Relaxed structures from a DFT study of an ordered monolayer of the phosphonic acid C11H25O4P (R-PO(OH)2 → RPO3H* + H*, R = 11-hydroxyundecyl, H* on a surface anion) on bare α-Al2O3(0001)

They can include metastable forms, forms that only their symmetry keeps from distorting, and reference structures, such as a clean host or a free molecule. Many lattices were held, and may come from another functional. Learned potentials proposed many of the starting structures, and made any amorphous part.

A slab (16 Al, 11 C, 25 H, 28 O and 1 P atoms), relaxed in rev-vdW-DF2 with the first 10 atoms held:
81
Lattice="2.6948 7.7793 0 -4.4914 1.5559 0 0 0 42" pbc="T T F"
Al -4.49 1.556 1
Al -0.897 4.668 1
O -1.574 0.59 1.137
O -3.192 2.625 1.137
O -0.621 3.009 1.137
O -2.472 5.258 1.137
O 0.401 5.737 1.137
O -1.519 7.677 1.137
Al -3.592 4.149 2.002
Al 0.001 7.261 2.002
Al -1.796 2.076 2.299
Al -2.692 6.742 2.302
O -0.217 1.621 3.293
O -2.192 3.665 3.291
O 0.616 4.049 3.294
O -1.11 6.294 3.303
O 1.401 6.781 3.3
O -0.281 8.712 3.312
Al -0.009 0.003 4.181
Al -0.896 4.666 4.189
Al -3.587 4.145 4.621
Al 0.008 7.273 4.653
O -1.361 0.478 5.527
O -3.373 2.512 5.492
O -0.6 3.222 5.492
O -2.27 5.143 5.463
O 0.225 5.647 5.523
O -1.543 7.885 5.524
Al -1.789 2.112 6.43
Al -2.712 6.676 6.397
Al -4.399 1.535 6.776
Al -0.873 4.684 6.828
O -2.038 3.582 7.625
O -1.336 6.278 7.644
H -0.592 6.922 7.621
O -2.885 1.092 7.651
O -0.381 1.543 7.728
O 0.666 4.256 7.662
O 1.533 6.849 7.888
Al -3.532 4.202 8.28
H 1.967 6.262 8.548
Al -1.618 0.756 8.879
O -3.607 3.864 10.037
O 2.297 7.872 10.109
O -2.373 1.63 10.269
P -3.65 2.417 10.615
H 1.739 6.596 12.343
C -3.676 2.561 12.404
H -0.213 8.317 12.578
H -0.089 1.571 12.69
H -2.805 3.193 12.654
C -0.904 8.983 13.125
C 2.238 6.732 13.319
H -1.538 6.244 13.386
H 0.47 4.509 13.49
H 1.58 7.39 13.918
C -2.114 6.939 14.026
H -3.14 1.364 14.118
C 1.042 4.742 14.41
H -2.685 4.294 14.7
H -0.734 2.635 14.758
H -1.505 7.076 14.943
H 0.433 5.476 14.97
C 1.199 3.477 15.255
C -0.13 2.842 15.665
H -1.887 0.742 15.915
H -3.83 2.397 15.863
H -2.72 5.278 16.171
H -0.709 3.565 16.267
C 0.047 1.545 16.455
C -1.27 0.861 16.826
H 2.161 6.602 16.764
H -0.354 6.515 16.98
H -3.866 3.311 17.375
H -1.849 1.516 17.504
C 1.623 7.264 17.466
C 0.311 6.596 17.856
O 0.472 5.245 18.323
H 2.264 7.362 18.365
H -0.217 7.209 18.614
H 1.126 5.246 19.047
